Relaxed structures from a DFT study of these cases:
- an O vacancy near the interface of amorphous HfO2 on amorphous InGaZn4O7
- an O vacancy with added H and F near the interface of amorphous HfO2 on amorphous InGaZn4O7

They can include metastable forms and reference structures, such as a clean host or a free molecule. Learned potentials proposed many of the starting structures, and made any amorphous part.

A periodic cell (FGa11HHf40In11O156Zn44), relaxed in HSE06:
264
Lattice="11 0 0 0 11 0 0 0 26.5684" pbc="T T T"
O 4.399 8.58 0.136
O 10.947 7.089 0.551
O 2.947 6.456 0.659
In 1.471 2.494 0.841
O 6.775 8.936 0.922
O 9.718 9.473 0.881
Zn 0.161 10.766 1.05
Zn 7.344 7.071 1.103
O 6.164 5.521 1.315
Zn 5.904 1.757 1.424
Zn 2.863 8.346 1.44
O 1.285 4.452 1.459
O 1.869 9.946 1.473
O 5.16 10.945 1.511
In 7.985 10.478 1.57
O 10.867 1.563 2.017
Zn 4.426 6.02 1.98
Zn 3.321 0.047 2.165
Zn 10.168 7.898 2.182
O 7.827 1.405 2.27
O 2.625 1.85 2.465
Zn 5.531 9.125 2.5
O 5.404 3.196 2.585
O 8.889 4.099 2.69
Zn 6.91 4.346 2.703
Ga 9.303 2.339 2.757
O 8.43 7.219 2.784
O 4.221 7.795 2.889
Zn 1.482 5.166 3.193
O 3.46 5.402 3.608
O 7.038 9.94 3.577
Zn 0.985 1.83 3.714
In 3.737 3.194 3.723
O 0.115 6.491 3.669
O 10.244 9.156 3.93
O 3.964 10.585 4.031
In 9.039 5.682 4.124
Zn 5.767 0.189 4.425
O 1.725 3.516 4.413
Zn 8.201 8.647 4.411
O 9.95 1.866 4.497
O 7.085 4.873 4.622
Ga 3.594 7.029 4.619
O 2.173 8.354 4.589
Zn 10.117 10.931 4.73
Ga 0.393 7.941 4.783
O 5.015 2.072 5.043
O 1.256 0.296 5.104
Ga 2.718 10.026 5.185
Zn 6.36 3.363 5.501
O 8.27 7.184 5.67
O 5.026 7.386 5.72
Zn 1.042 4.68 5.874
O 10.034 4.954 5.864
Zn 9.56 3.05 6.091
Zn 6.512 6.153 6.075
O 8.88 10.428 6.129
O 2.368 6.091 6.211
O 5.983 10.839 6.418
O 0.072 7.94 6.59
Ga 1.176 1.34 6.656
O 7.761 2.422 6.745
Zn 4.659 1.32 6.775
Zn 5.293 8.954 6.844
O 0.466 2.994 6.897
O 5.36 4.526 6.891
O 3.253 9.498 6.909
Ga 7.66 0.512 6.955
In 9.448 6.569 7.32
O 2.842 1.122 7.408
Zn 3.714 5.355 7.448
Zn 10.166 9.573 7.366
Zn 1.975 7.686 7.565
O 0.091 0.303 7.726
O 7.625 5.558 8.009
In 6.569 3.7 8.434
O 6.261 8.345 8.443
O 5.221 2.06 8.503
Ga 2.656 10.462 8.505
Zn 0.643 3.94 8.665
O 10.692 5.63 8.73
O 7.672 0.279 8.77
O 3.466 6.903 8.764
O 9.347 8.427 8.763
O 2.6 4.178 8.892
O 1.43 9.116 8.887
Zn 3.296 2.381 9.201
Ga 0.252 0.945 9.45
Zn 5.726 0.568 9.598
In 6.751 6.505 9.642
O 4.192 10.257 9.638
Zn 4.551 8.309 9.687
O 2.05 0.802 9.832
O 10.727 2.637 9.757
In 7.659 9.376 9.825
O 5.341 4.966 10.063
In 10.848 9 10.288
Zn 8.27 1.407 10.417
O 7.334 3.166 10.398
In 3.288 5.551 10.408
O 10.107 10.951 10.441
Ga 10.272 5.976 10.461
O 8.438 6.103 10.896
O 4.037 2.159 11.039
O 6.201 8.06 10.952
O 6.881 0.095 11.113
O 0.451 7.222 11.098
Zn 5.535 3.405 11.353
In 3.376 0.033 11.543
O 8.891 8.957 11.532
O 3.703 7.311 11.562
Zn 10.89 2.713 11.69
Zn 8.495 4.221 11.659
O 10.504 4.621 11.693
O 1.624 9.937 11.98
Zn 2.013 8.064 12.11
O 9.164 1.857 12.174
O 2.438 4.717 12.155
Zn 9.42 10.723 12.325
Zn 2.745 2.707 12.441
Zn 8.257 7.396 12.523
Ga 5.125 7.925 12.612
O 4.731 9.751 12.649
Zn 6.547 10.484 12.852
O 1.015 1.911 12.997
Zn 0.639 5.468 13.061
O 5.116 3.942 13.236
O 3.812 0.999 13.426
O 6.495 6.909 13.375
O 8.23 4.07 13.599
H 8.274 0.372 13.696
O 1.477 7.145 13.726
Zn 1.1 10.829 13.718
Zn 3.445 4.964 13.844
Ga 8.55 2.242 13.89
O 9.487 6.69 13.899
O 10.271 9.91 13.894
F 6.603 1.874 13.988
Zn 6.525 5.011 13.957
Zn 10.779 8.062 14.289
O 7.061 9.395 14.318
O 2.85 3.144 14.484
O 10.991 4.419 14.636
O 4.491 8.014 14.617
Zn 4.113 10.285 14.568
Hf 4.688 2.29 14.751
O 2.288 9.688 14.916
Hf 0.924 2.644 15.032
O 9.721 1.96 15.281
Hf 9.274 5.257 15.345
Hf 8.723 10.185 15.314
Hf 2.577 7.684 15.432
O 1.073 0.762 15.548
Hf 6.455 7.753 15.512
O 3.02 5.714 15.559
O 7.23 5.85 15.614
O 4.825 0.68 15.989
O 5.009 3.776 16.108
O 0.637 7.942 16.134
O 8.458 8.288 16.111
O 8.171 3.798 16.306
O 7.645 0.531 16.381
O 10.225 9.993 16.607
O 1.736 3.259 16.826
O 5.862 9.096 16.948
Hf 1.31 10.236 16.86
O 5.374 6.563 17.039
Hf 8.78 2.092 17.246
Hf 3.31 4.574 17.231
O 9.817 6.014 17.152
O 2.894 8.715 17.216
Hf 6.583 4.708 17.407
Hf 10.077 8.021 17.445
Hf 5.913 0.048 17.623
O 1.942 0.656 18.073
O 10.246 3.491 18.119
Hf 4.48 7.912 18.2
O 10.191 1.009 18.295
O 7.249 2.843 18.344
O 2.986 6.204 18.394
Hf 0.908 2.256 18.538
O 4.878 4.24 18.545
O 0.295 9.368 18.646
O 7.668 5.798 18.771
O 7.55 0.278 18.901
O 8.737 8.632 18.906
O 4.782 9.877 18.923
O 5.115 1.457 19.196
O 2.334 3.771 19.201
Hf 9.546 5.081 19.212
O 0.327 6.839 19.375
Hf 9.391 10.562 19.547
O 5.632 7.418 19.848
Hf 4.198 3.19 20.119
Hf 1.849 5.642 20.129
Hf 7.209 1.953 20.291
Hf 7.665 7.66 20.303
O 8.638 3.61 20.404
Hf 1.063 8.719 20.369
O 0.641 1.963 20.542
Hf 4.363 10.931 20.528
O 2.405 10.26 20.55
O 10.941 4.64 20.745
O 2.745 7.532 20.686
O 8.984 1.086 20.809
O 8.991 6.377 20.943
O 5.91 3.359 21.122
O 10.887 10.3 21.051
O 3.341 1.61 21.177
O 3.571 4.934 21.214
O 8.369 9.48 21.269
O 6.181 0.46 21.384
Hf 10.005 2.692 21.576
Hf 4.699 7.357 21.688
Hf 1.589 0.657 21.841
O 4.712 9.418 21.886
O 10.966 7.949 22.071
O 6.715 7.966 22.168
O 1.407 5.892 22.335
Hf 10.227 5.854 22.476
O 5.769 5.851 22.636
O 7.869 2.487 22.677
Hf 6.587 10.018 22.719
Hf 9.888 9.821 22.843
O 10.846 1.111 22.942
O 1.751 3.221 22.978
Hf 6.564 4.032 22.974
O 1.643 9.69 23.009
O 10.308 3.898 23.199
Hf 2.967 4.642 23.165
O 8.288 5.451 23.445
O 3.579 7.231 23.375
Hf 1.551 7.676 23.456
O 4.64 3.45 23.635
O 8.288 10.843 23.552
O 2.361 0.956 23.784
O 8.847 8.228 23.782
Hf 7.117 7.045 24.095
O 5.74 0.555 24.208
Hf 0.552 2.426 24.486
O 10.973 6.691 24.483
O 6.058 8.854 24.503
Hf 7.767 1.466 24.649
O 10.788 9.637 24.736
Hf 4.068 1.847 24.848
Zn 9.152 4.092 24.896
O 2.471 5.64 24.877
O 7.192 3.538 24.966
Hf 1.847 10.397 25.004
O 9.551 2.058 25.106
O 5.603 6.083 25.25
O 2.159 8.378 25.274
Hf 3.913 7.125 25.481
O 2.413 2.864 25.593
Hf 9.857 8.069 25.641
O 0.003 4.067 25.733
O 3.679 10.986 25.74
O 8.194 6.978 25.909
O 0.827 0.852 26.048
Hf 5.565 10.142 26.064
O 7.288 0.338 26.302
Zn 5.911 4.366 26.259
O 5.126 2.559 26.364
Hf 1.089 5.619 26.397

A periodic cell (FGa11HHf40In11O156Zn44), relaxed in HSE06:
264
Lattice="11 0 0 0 11 0 0 0 26.5684" pbc="T T T"
O 4.423 8.623 0.092
O 2.971 6.485 0.631
O 10.964 7.118 0.551
In 1.466 2.529 0.853
O 6.803 8.973 0.881
O 9.727 9.499 0.881
Zn 0.159 10.802 1.04
Zn 7.346 7.098 1.088
O 6.17 5.543 1.31
Zn 5.895 1.801 1.425
Zn 2.866 8.388 1.351
O 1.88 9.986 1.424
O 1.316 4.494 1.462
O 5.169 10.983 1.494
In 7.997 10.518 1.552
Zn 4.41 6.004 1.939
O 10.857 1.591 2.018
Zn 3.326 0.076 2.149
Zn 10.168 7.912 2.185
O 7.804 1.437 2.272
Zn 5.559 9.176 2.441
O 2.606 1.864 2.483
O 5.364 3.236 2.592
O 8.874 4.115 2.688
Zn 6.894 4.362 2.703
Ga 9.29 2.357 2.761
O 8.423 7.233 2.776
O 4.255 7.837 2.795
Zn 1.468 5.191 3.214
O 3.446 5.466 3.624
O 7.05 9.958 3.56
Zn 0.966 1.839 3.734
In 3.708 3.217 3.742
O 0.095 6.495 3.674
O 10.26 9.153 3.927
O 3.959 10.566 4.002
In 9.014 5.692 4.124
Zn 5.759 0.203 4.397
O 1.704 3.54 4.419
Zn 8.195 8.646 4.401
O 9.929 1.857 4.495
Ga 3.695 7.147 4.476
O 7.058 4.857 4.627
O 2.194 8.331 4.611
Zn 10.103 10.92 4.733
Ga 0.4 7.93 4.791
O 4.967 2.062 5.048
O 1.24 0.291 5.124
Ga 2.716 10.035 5.182
Zn 6.316 3.351 5.495
O 8.242 7.179 5.662
O 5.038 7.397 5.677
Zn 0.972 4.637 5.913
O 9.978 4.931 5.858
Zn 9.507 3.033 6.094
Zn 6.495 6.131 6.086
O 8.887 10.417 6.146
O 6 10.851 6.38
O 2.211 5.995 6.454
O 0.017 7.917 6.577
Ga 1.12 1.307 6.697
Zn 4.608 1.262 6.771
O 7.723 2.398 6.755
Zn 5.336 8.987 6.757
O 0.391 2.952 6.908
O 5.329 4.511 6.902
O 3.339 9.583 6.874
Ga 7.66 0.489 6.975
In 9.428 6.548 7.314
O 2.79 1.137 7.442
Zn 10.157 9.541 7.396
Zn 3.658 5.256 7.496
Zn 1.797 7.478 7.712
O 0.062 0.263 7.785
O 7.626 5.484 7.966
O 6.328 8.313 8.337
In 6.539 3.608 8.411
O 5.186 1.982 8.504
Ga 2.638 10.409 8.469
Zn 0.642 3.912 8.669
O 10.72 5.629 8.72
O 7.668 0.226 8.793
O 9.381 8.382 8.791
O 1.412 9.052 8.846
O 2.599 4.093 8.924
O 3.445 6.863 8.909
Zn 3.271 2.29 9.222
Zn 4.626 8.31 9.434
Ga 0.218 0.891 9.516
Zn 5.738 0.503 9.603
In 6.762 6.37 9.608
O 4.192 10.214 9.571
O 10.778 2.606 9.784
In 7.672 9.293 9.797
O 2.024 0.687 9.861
O 5.317 4.866 10.036
O 7.286 3.086 10.357
In 10.918 8.982 10.375
Zn 8.219 1.334 10.512
In 3.273 5.442 10.457
Ga 10.295 5.952 10.462
O 10.072 10.919 10.554
O 6.075 7.895 10.81
O 8.437 6.027 10.877
O 4.019 2.036 11.078
O 0.522 7.164 11.1
O 6.844 10.973 11.158
Zn 5.537 3.332 11.351
O 8.868 8.81 11.494
In 3.351 10.918 11.513
Zn 8.514 4.123 11.645
Zn 10.937 2.708 11.712
O 10.503 4.609 11.696
O 1.603 9.781 11.94
O 9.098 2.102 12.146
O 2.284 4.536 12.102
O 3.701 6.73 12.132
Zn 2.12 7.944 12.209
Zn 2.733 2.654 12.397
O 4.526 9.448 12.433
Zn 9.199 10.54 12.351
Zn 8.307 7.273 12.533
Ga 5.181 7.77 12.473
Zn 6.12 10.603 12.918
O 1.045 1.766 12.967
Zn 0.574 5.457 13.098
O 5.139 3.936 13.201
O 4.394 0.726 13.422
O 6.524 6.954 13.417
H 8.319 0.36 13.553
O 8.243 4.186 13.633
Zn 3.484 5.1 13.605
Zn 1.028 10.751 13.685
O 1.438 7.102 13.808
Ga 8.613 2.371 13.907
O 9.551 6.665 13.902
O 10.247 9.858 13.877
Zn 6.504 5.019 14.013
F 6.75 1.973 14.131
Zn 10.79 8.068 14.349
O 2.934 2.938 14.387
O 6.936 9.546 14.35
O 10.969 4.332 14.648
Zn 4.112 10.187 14.719
Hf 4.778 2.279 14.782
O 4.478 8.16 14.83
O 2.23 9.651 14.897
Hf 0.992 2.6 15.005
O 9.709 1.883 15.279
Hf 8.686 10.265 15.271
Hf 9.283 5.265 15.361
O 3.078 5.667 15.43
O 1.074 0.742 15.538
Hf 2.575 7.647 15.497
Hf 6.441 7.82 15.533
O 7.249 5.902 15.643
O 8.451 8.348 16.04
O 4.785 0.746 16.113
O 5.093 3.81 16.081
O 0.642 7.968 16.205
O 8.192 3.808 16.309
O 7.623 0.569 16.404
O 10.195 10.034 16.584
O 1.806 3.255 16.767
Hf 1.289 10.239 16.863
O 5.913 9.121 17.033
O 5.371 6.59 17.055
Hf 3.357 4.597 17.158
O 9.808 6.066 17.163
O 2.89 8.78 17.246
Hf 8.775 2.101 17.269
Hf 6.608 4.755 17.415
Hf 10.018 8.088 17.421
Hf 5.925 0.088 17.663
O 1.934 0.668 18.068
O 10.283 3.532 18.107
Hf 4.486 7.965 18.21
O 10.208 1.05 18.302
O 2.947 6.226 18.274
O 7.281 2.917 18.378
Hf 0.937 2.288 18.518
O 4.888 4.278 18.518
O 0.246 9.411 18.659
O 7.689 5.858 18.794
O 7.591 0.369 18.913
O 8.699 8.693 18.889
O 4.788 9.918 18.958
O 5.138 1.498 19.218
O 2.357 3.798 19.164
Hf 9.575 5.114 19.206
O 0.355 6.884 19.397
Hf 9.412 10.604 19.559
O 5.644 7.439 19.84
Hf 4.214 3.223 20.095
Hf 1.882 5.679 20.071
Hf 7.241 2.009 20.326
Hf 7.676 7.671 20.279
O 8.675 3.661 20.42
Hf 1.08 8.747 20.351
O 0.681 1.995 20.528
O 2.805 7.568 20.586
O 2.427 10.289 20.562
Hf 4.383 10.976 20.553
O 10.983 4.67 20.726
O 9.023 1.133 20.827
O 9.035 6.423 20.928
O 5.918 3.42 21.112
O 10.918 10.339 21.056
O 3.357 1.655 21.187
O 3.578 4.972 21.182
O 8.395 9.519 21.273
O 6.212 0.496 21.39
Hf 10.062 2.734 21.56
Hf 4.713 7.407 21.673
Hf 1.61 0.687 21.843
O 4.74 9.456 21.896
O 6.742 7.988 22.144
O 10.988 8.003 22.074
O 1.431 5.961 22.308
Hf 10.26 5.889 22.452
O 5.755 5.896 22.637
O 7.847 2.52 22.662
Hf 6.635 10.037 22.699
Hf 9.911 9.865 22.841
O 10.868 1.156 22.936
O 1.762 3.277 22.983
Hf 6.568 4.08 22.966
O 1.674 9.735 23.029
Hf 2.982 4.697 23.135
O 10.323 3.943 23.188
O 8.295 5.493 23.416
O 3.577 7.292 23.356
Hf 1.549 7.723 23.474
O 4.645 3.499 23.633
O 8.31 10.887 23.55
O 2.364 1.008 23.795
O 8.856 8.277 23.786
Hf 7.139 7.081 24.084
O 5.751 0.599 24.213
Hf 0.568 2.466 24.486
O 10.977 6.721 24.48
O 6.084 8.893 24.478
Hf 7.775 1.513 24.631
O 10.808 9.664 24.736
Hf 4.073 1.899 24.847
Zn 9.166 4.138 24.881
O 2.478 5.687 24.852
O 7.209 3.586 24.955
Hf 1.863 10.439 25.019
O 9.562 2.104 25.086
O 5.624 6.122 25.242
O 2.165 8.412 25.293
Hf 3.936 7.162 25.448
O 2.421 2.905 25.612
Hf 9.867 8.1 25.642
O 3.695 0.034 25.738
O 0.012 4.106 25.735
O 8.212 6.994 25.9
O 0.827 0.894 26.048
Hf 5.588 10.193 26.027
Zn 5.932 4.404 26.244
O 7.309 0.382 26.289
O 5.14 2.604 26.362
Hf 1.106 5.65 26.388

A periodic cell (FGa11HHf40In11O156Zn44, charge +1, net moment 1 μB), relaxed in HSE06:
264
Lattice="11 0 0 0 11 0 0 0 26.5684" pbc="T T T"
O 4.401 8.591 0.131
O 2.954 6.457 0.648
O 10.952 7.098 0.553
In 1.478 2.501 0.848
O 6.777 8.946 0.919
O 9.717 9.48 0.885
Zn 0.159 10.776 1.049
Zn 7.342 7.08 1.105
O 6.165 5.531 1.313
Zn 5.903 1.769 1.431
Zn 2.861 8.353 1.427
O 1.292 4.46 1.463
O 1.872 9.957 1.454
O 5.163 10.955 1.518
In 7.984 10.488 1.572
O 10.868 1.568 2.018
Zn 4.42 6.014 1.973
Zn 3.32 0.05 2.166
Zn 10.168 7.901 2.184
O 7.822 1.411 2.279
O 2.624 1.852 2.472
Zn 5.532 9.129 2.496
O 5.397 3.212 2.585
O 8.89 4.103 2.682
Zn 6.912 4.351 2.696
Ga 9.302 2.343 2.754
O 8.428 7.22 2.786
O 4.22 7.799 2.875
Zn 1.474 5.161 3.206
O 3.453 5.408 3.611
O 7.037 9.938 3.578
Zn 0.984 1.83 3.718
In 3.733 3.199 3.726
O 0.108 6.486 3.671
O 10.245 9.151 3.931
O 3.962 10.578 4.031
In 9.043 5.676 4.119
Zn 5.765 0.188 4.417
O 1.724 3.513 4.43
Zn 8.195 8.631 4.398
O 9.948 1.866 4.496
O 7.088 4.867 4.618
Ga 3.604 7.042 4.593
O 2.172 8.344 4.593
Zn 10.111 10.93 4.712
Ga 0.39 7.933 4.784
O 5.013 2.068 5.037
O 1.253 0.291 5.106
Ga 2.713 10.02 5.183
Zn 6.355 3.361 5.489
O 8.266 7.176 5.673
O 5.022 7.384 5.712
Zn 1.039 4.664 5.899
O 10.033 4.941 5.864
Zn 9.554 3.041 6.088
Zn 6.507 6.149 6.055
O 8.881 10.437 6.122
O 2.352 6.077 6.246
O 5.978 10.838 6.419
O 0.066 7.929 6.59
Ga 1.172 1.325 6.659
Zn 4.648 1.318 6.763
O 7.754 2.419 6.752
Zn 5.293 8.955 6.824
Ga 7.656 0.509 6.948
O 0.449 2.971 6.925
O 5.366 4.525 6.893
O 3.25 9.491 6.908
In 9.453 6.544 7.31
Zn 10.152 9.561 7.337
O 2.84 1.118 7.415
Zn 3.714 5.337 7.449
Zn 1.981 7.658 7.56
O 0.115 0.265 7.74
O 7.641 5.527 8.02
In 6.587 3.674 8.417
O 6.266 8.333 8.423
O 5.222 2.054 8.497
Ga 2.648 10.447 8.5
Zn 0.623 3.901 8.696
O 10.695 5.606 8.733
O 9.349 8.415 8.749
O 7.677 0.26 8.765
O 3.485 6.878 8.784
O 2.581 4.154 8.912
O 1.458 9.074 8.902
Zn 3.296 2.364 9.195
Zn 5.725 0.533 9.543
Ga 0.254 0.93 9.454
In 6.733 6.486 9.616
O 4.189 10.242 9.632
Zn 4.553 8.298 9.66
O 2.046 0.784 9.838
O 10.669 2.599 9.798
In 7.661 9.346 9.796
O 5.352 4.934 10.073
In 10.85 8.963 10.247
Zn 8.272 1.374 10.44
O 7.355 3.128 10.406
In 3.29 5.522 10.417
O 10.108 10.929 10.443
Ga 10.278 5.952 10.458
O 8.44 6.124 10.874
O 6.179 8.031 10.934
O 4.03 2.14 11.04
O 6.856 0.072 11.079
O 0.437 7.204 11.117
Zn 5.536 3.37 11.343
In 3.39 0.017 11.539
O 8.884 8.935 11.516
Zn 8.448 4.267 11.6
O 3.693 7.249 11.621
Zn 10.825 2.669 11.733
O 10.47 4.585 11.696
O 1.643 9.921 11.998
Zn 2.005 8.04 12.121
O 2.405 4.689 12.158
O 9.103 1.721 12.335
Zn 9.484 10.665 12.295
Zn 2.73 2.692 12.416
Zn 8.291 7.374 12.52
Ga 5.128 7.895 12.602
O 4.768 9.725 12.632
Zn 6.558 10.416 12.796
O 1.014 1.879 12.987
Zn 0.577 5.469 13.081
O 5.136 3.916 13.233
H 8.066 0.159 13.346
O 3.868 0.97 13.425
O 6.526 6.951 13.403
O 8.207 4.174 13.534
O 1.47 7.127 13.746
Zn 1.12 10.826 13.723
Zn 3.432 4.942 13.818
O 9.545 6.69 13.887
O 10.254 9.938 13.913
Ga 8.555 2.44 13.986
Zn 6.487 5.049 13.965
F 6.705 1.859 14.079
Zn 10.8 8.085 14.328
O 7.109 9.472 14.344
O 2.864 3.108 14.472
O 10.898 4.313 14.621
O 4.521 8.052 14.643
Zn 4.134 10.263 14.576
Hf 4.718 2.273 14.745
O 2.291 9.68 14.914
Hf 0.965 2.623 15.03
O 9.635 1.732 15.258
Hf 9.272 5.307 15.37
Hf 2.597 7.68 15.44
Hf 8.781 10.2 15.393
O 3.039 5.705 15.529
O 1.083 0.757 15.561
O 7.243 5.851 15.629
Hf 6.468 7.766 15.552
O 4.829 0.681 16.003
O 5.017 3.775 16.091
O 8.491 8.295 16.114
O 8.198 3.733 16.2
O 0.664 7.915 16.154
O 7.628 0.495 16.424
O 10.279 9.964 16.644
O 1.737 3.274 16.812
Hf 1.361 10.245 16.893
O 5.38 6.582 17.026
O 5.886 9.101 16.977
Hf 3.316 4.583 17.22
O 9.831 6.01 17.163
O 2.923 8.739 17.212
Hf 8.77 2.068 17.268
Hf 6.588 4.687 17.397
Hf 10.154 8.003 17.518
Hf 5.911 0.062 17.644
O 1.971 0.69 18.08
O 10.232 3.485 18.099
Hf 4.49 7.918 18.217
O 10.206 1.004 18.292
O 7.258 2.878 18.329
O 2.986 6.221 18.363
Hf 0.908 2.276 18.54
O 4.883 4.258 18.528
O 7.67 5.778 18.734
O 0.359 9.383 18.667
O 7.568 0.329 18.913
O 8.761 8.658 18.909
O 4.783 9.889 18.94
O 5.128 1.477 19.2
O 2.334 3.796 19.182
Hf 9.536 5.078 19.214
O 0.311 6.863 19.329
Hf 9.399 10.584 19.572
O 5.654 7.433 19.852
Hf 4.199 3.213 20.116
Hf 1.844 5.664 20.114
Hf 7.213 1.976 20.318
Hf 7.678 7.704 20.321
O 8.646 3.619 20.401
Hf 1.091 8.756 20.405
O 0.645 1.986 20.54
Hf 4.373 10.958 20.54
O 2.416 10.294 20.57
O 10.948 4.664 20.733
O 2.766 7.548 20.652
O 8.993 1.107 20.825
O 8.986 6.391 20.929
O 5.909 3.394 21.115
O 10.895 10.328 21.064
O 3.348 1.643 21.177
O 3.554 4.943 21.202
O 8.377 9.503 21.269
O 6.188 0.486 21.395
Hf 10.016 2.712 21.587
Hf 4.706 7.385 21.693
Hf 1.596 0.693 21.856
O 4.718 9.443 21.892
O 10.965 7.964 22.071
O 6.722 7.993 22.176
O 1.407 5.916 22.32
Hf 10.22 5.879 22.477
O 5.762 5.875 22.631
O 7.856 2.511 22.665
Hf 6.586 10.044 22.74
O 10.848 1.135 22.948
Hf 9.899 9.845 22.862
O 1.738 3.224 22.97
Hf 6.556 4.058 22.976
O 1.632 9.7 23.011
O 10.304 3.928 23.198
Hf 2.952 4.65 23.155
O 8.283 5.478 23.435
O 3.575 7.262 23.369
Hf 1.545 7.685 23.473
O 4.631 3.471 23.631
O 8.294 10.87 23.553
O 2.372 0.966 23.788
O 8.848 8.256 23.79
Hf 7.119 7.067 24.103
O 5.742 0.569 24.208
Hf 0.547 2.444 24.5
O 10.962 6.704 24.48
O 6.057 8.872 24.507
Hf 7.763 1.488 24.655
O 10.791 9.655 24.749
Hf 4.07 1.867 24.853
Zn 9.151 4.117 24.899
O 2.456 5.667 24.857
O 7.195 3.561 24.961
Hf 1.853 10.411 25.013
O 9.549 2.079 25.104
O 5.605 6.096 25.244
O 2.158 8.392 25.283
Hf 3.916 7.138 25.474
O 2.413 2.887 25.593
O 3.683 0.007 25.749
O 0 4.085 25.734
Hf 9.857 8.084 25.651
O 8.196 6.988 25.911
O 0.828 0.871 26.048
Hf 5.565 10.158 26.071
O 7.291 0.353 26.303
Zn 5.915 4.381 26.26
O 5.137 2.571 26.363
Hf 1.094 5.627 26.403
